Relaxed surfaces of TlIn2S4 (Fd-3m)

Miller indices refer to the conventional cell with roughly a = 11.1 Å. A slab's termination, or an adsorbate's site, needn't be the most stable one. Unless it was free, the lattice is the bulk crystal's, which may come from another functional.

A (311) slab (16 In, 32 S and 8 Tl atoms), relaxed in r2SCAN with the first 22 atoms held:
56
Lattice="7.9396 0 0 -3.9698 13.1664 0 0 0 27.9419" pbc="T T F"
In 0 3.591 11.58
In 3.97 3.591 11.58
In 1.985 10.174 11.58
Tl -1.985 7.78 12.004
S 1.985 5.246 12.179
S 5.955 5.106 12.476
S 0.232 11.899 12.575
S 3.738 11.899 12.575
In 5.955 0.598 13.273
S -0.232 2.464 13.971
S 4.202 2.464 13.971
S 1.985 9.257 14.07
S -1.985 9.117 14.367
Tl 1.985 6.583 14.543
In 5.955 4.189 14.966
In 0 10.773 14.966
In 3.97 10.773 14.966
Tl 1.985 1.795 15.389
S 1.985 12.428 15.565
S -1.985 12.288 15.862
S -0.232 5.915 15.961
S 4.202 5.915 15.961
S 3.004 1.49 6.968
Tl 5.958 5.374 7.071
S -1.989 8.288 7.371
S 1.99 7.799 7.681
Tl 5.606 1.008 7.93
In 2.187 2.949 8.569
In -0.016 9.315 8.574
In 3.969 9.324 8.576
S 0.248 4.517 9.122
S 1.948 10.988 9.131
S -2.004 11.06 9.058
S 3.925 4.722 9.259
In 2 6.37 9.768
S 0.276 8.217 10.865
S 3.688 8.258 10.883
S 1.984 1.911 10.954
S 5.937 1.914 10.989
Tl -1.982 12.419 11.151
In -1.855 7.784 16.847
S 4.179 9.497 17.321
S -0.156 9.685 17.394
S 5.844 3.244 17.463
S 1.951 3.028 17.574
Tl 5.562 0.537 18.166
In -2.103 11.287 18.196
In 4.105 4.982 18.29
In 0.029 4.738 18.702
S -1.869 6.463 19.087
S 3.841 12.583 19.207
S 2.155 6.051 19.285
In 1.305 1.424 19.481
Tl 2.074 8.998 19.46
S -0.725 12.958 19.54
S 0.055 3.128 20.614

A (311) slab (16 In, 32 S and 8 Tl atoms), relaxed in r2SCAN with the first 26 atoms held:
56
Lattice="7.9396 0 0 -3.9698 13.1664 0 0 0 28.8377" pbc="T T F"
In 1.985 2.992 11.481
In 0 9.576 11.481
In 3.97 9.576 11.481
Tl 5.955 0.598 11.905
S -1.985 11.231 12.08
S 1.985 11.091 12.377
S 0.232 4.718 12.476
S 3.738 4.718 12.476
In 1.985 6.583 13.174
S 0.232 8.449 13.872
S 3.738 8.449 13.872
S 1.985 2.075 13.971
S 5.955 1.935 14.268
Tl -1.985 12.568 14.444
In 0 3.591 14.867
In 3.97 3.591 14.867
In 1.985 10.174 14.867
Tl -1.985 7.78 15.29
S 1.985 5.246 15.466
S 5.955 5.106 15.763
S 0.232 11.899 15.862
S 3.738 11.899 15.862
In 5.955 0.598 16.56
S -0.232 2.464 17.257
S 4.202 2.464 17.257
S 1.985 9.257 17.356
Tl 1.985 11.409 7.204
S 5.955 1.222 7.261
S 1.985 0.655 7.682
Tl 1.985 6.821 8.307
In -0.045 2.125 8.569
In 4.015 2.125 8.569
S 1.985 3.825 9.054
S 5.955 3.929 9.086
S 0.036 10.631 9.188
S 3.934 10.631 9.188
In -1.985 12.005 9.429
S 0.262 1.058 10.846
S 3.708 1.058 10.846
S -1.985 7.944 10.769
S 1.985 7.845 10.942
Tl 5.955 5.456 11.077
S -1.985 9.243 17.458
Tl 1.985 6.498 18.014
In 5.955 4.208 18.107
In 0.152 10.855 18.287
In 3.818 10.855 18.287
S 1.985 12.532 18.932
S -1.985 12.4 19.093
Tl 1.985 2.427 19.237
S -0.32 5.742 19.318
S 4.29 5.742 19.318
In -1.985 7.655 19.437
S -0.064 9.338 20.524
S 4.034 9.338 20.524
In -1.985 10.727 20.845

A (100) slab (16 In, 32 S and 8 Tl atoms), relaxed in r2SCAN with the first 26 atoms held:
56
Lattice="7.9396 0 0 0 15.8793 0 0 0 25.6283" pbc="T T F"
S 3.97 0.232 11.246
S 3.97 3.738 11.246
S 3.97 8.172 11.246
S 3.97 11.677 11.246
In 1.985 1.985 11.411
In 5.955 1.985 11.411
In 1.985 9.925 11.411
In 5.955 9.925 11.411
S 0 0.232 11.575
S 0 3.738 11.575
S 0 8.172 11.575
S 0 11.677 11.575
Tl 3.97 5.955 12.814
Tl 3.97 13.894 12.814
S 1.753 1.985 14.054
S 6.187 1.985 14.054
S 1.753 9.925 14.054
S 6.187 9.925 14.054
In 0 0 14.218
In 0 3.97 14.218
In 0 7.94 14.218
In 0 11.909 14.218
S 1.753 5.955 14.382
S 6.187 5.955 14.382
S 1.753 13.894 14.382
S 6.187 13.894 14.382
Tl 0 1.985 6.871
S 2.305 5.979 8.349
S 5.635 5.979 8.349
S 2.305 13.87 8.349
S 5.635 13.87 8.349
S 2.232 1.985 8.716
S 5.707 1.985 8.716
In 3.97 8.011 8.732
S 2.18 9.925 8.737
S 5.76 9.925 8.737
In 3.97 11.838 8.732
In 3.97 4.066 8.77
In 3.97 15.783 8.77
Tl 0 5.949 9.808
Tl 0 13.9 9.808
Tl 3.97 9.925 15.648
Tl 3.97 1.985 16.146
S 0 4.186 16.875
In 2.015 6.061 16.913
In 5.925 6.061 16.913
S 0 7.711 16.909
S 0 12.138 16.909
In 2.015 13.788 16.913
In 5.925 13.788 16.913
S 0 15.663 16.875
S 3.97 7.835 16.986
S 3.97 12.014 16.986
S 3.97 4.68 17.741
S 3.97 15.169 17.741
Tl 0 1.985 18.721

A (210) slab (20 In, 40 S and 10 Tl atoms), relaxed in r2SCAN with the first 29 atoms held:
70
Lattice="11.2283 0 0 -5.6142 12.5537 0 0 0 28.209" pbc="T T F"
Tl -1.404 11.926 11.594
S 0.164 3.693 12.001
S 2.971 10.263 12.148
In 2.807 3.766 12.221
In 5.614 10.043 12.221
S -2.971 9.823 12.295
S 5.45 3.84 12.442
Tl 1.404 8.16 12.849
S 5.45 12.48 13.257
S 8.257 6.497 13.403
In 8.421 0 13.477
In 5.614 6.277 13.477
S 2.971 6.057 13.55
S 5.778 0.073 13.697
Tl -1.404 4.394 14.105
S 5.778 8.714 14.512
In 5.614 2.511 14.732
S 2.971 2.731 14.659
In -2.807 8.788 14.732
S 8.257 2.29 14.806
S -0.164 8.861 14.952
Tl 1.404 0.628 15.36
S 5.45 4.948 15.767
S 2.643 11.519 15.914
In 2.807 5.021 15.988
In 0 11.298 15.988
S -2.643 11.078 16.061
S 0.164 5.095 16.208
Tl 4.211 9.415 16.615
S 0.555 5.872 7.169
In -1.494 6.244 8.25
S 2.394 9.574 8.252
Tl 4.315 7.216 8.542
S -2.193 8.623 8.48
S -0.148 2.206 8.585
In 1.156 4.142 8.842
In 0.133 9.284 9.167
S 0.143 11.694 9.686
Tl 6.224 2.846 9.784
S 8.214 5.278 9.789
S 3.18 4.815 9.909
In 2.984 11.381 9.866
S 5.541 11.271 9.952
In 0.052 1.19 10.856
In -2.961 7.555 10.907
S -0.132 7.551 10.964
S 8.565 1.064 11.09
S 2.685 1.353 11.107
S 5.686 7.647 11.22
S 5.683 1.125 17.013
S -2.732 7.721 17.145
In 8.272 1.251 17.238
S 2.632 7.494 17.154
In -0.106 7.551 17.229
S -0.145 1.24 17.284
S 3.129 4.011 18.305
In -2.688 9.969 18.341
S -0.097 10.035 18.283
Tl 6.151 5.881 18.413
S 8.171 3.479 18.466
S 5.699 9.626 18.585
In 0.94 4.543 19.111
In 5.722 12.059 19.064
Tl 4.312 1.609 19.635
S -0.06 6.668 19.604
S 8.982 0.055 19.766
Tl 2.124 8.659 19.903
In 9.601 2.422 20.033
S -3.235 11.772 19.963
S 0.456 2.963 20.963

A (110) slab (12 In, 24 S and 6 Tl atoms), relaxed in r2SCAN with the first 14 atoms held:
42
Lattice="7.9396 0 0 0 11.2283 0 0 0 24.5567" pbc="T T F"
S 5.955 0.164 11.17
S 1.985 11.064 11.17
In 5.955 2.807 11.402
In 1.985 8.421 11.402
S 5.955 5.45 11.634
S 1.985 5.778 11.634
Tl 1.985 1.404 13.387
S 4.202 2.971 13.387
S 7.707 2.971 13.387
In 0 5.614 13.387
In 3.97 5.614 13.387
S 0.232 8.257 13.387
S 3.738 8.257 13.387
Tl 5.955 9.825 13.387
S 5.955 4.974 6.978
S 1.985 6.255 6.978
S 5.955 0.307 7.614
S 1.985 10.921 7.614
In 5.955 2.793 7.958
In 1.985 8.435 7.958
Tl 1.985 4.644 9.066
Tl 5.955 6.584 9.066
In 0 0 9.325
In 3.97 0 9.325
S 4.006 2.684 9.609
S 7.904 2.684 9.609
S 0.036 8.544 9.609
S 3.934 8.544 9.609
S 5.955 0.307 15.215
S 5.955 5.52 15.198
S 1.985 5.709 15.198
S 1.985 10.921 15.215
In 5.955 2.995 15.574
In 1.985 8.234 15.574
In 0 0 16.766
In 3.97 0 16.766
S 4.126 2.349 17.335
S 7.783 2.349 17.335
S 0.156 8.879 17.335
S 3.813 8.879 17.335
Tl 1.985 4.234 17.883
Tl 5.955 6.995 17.883
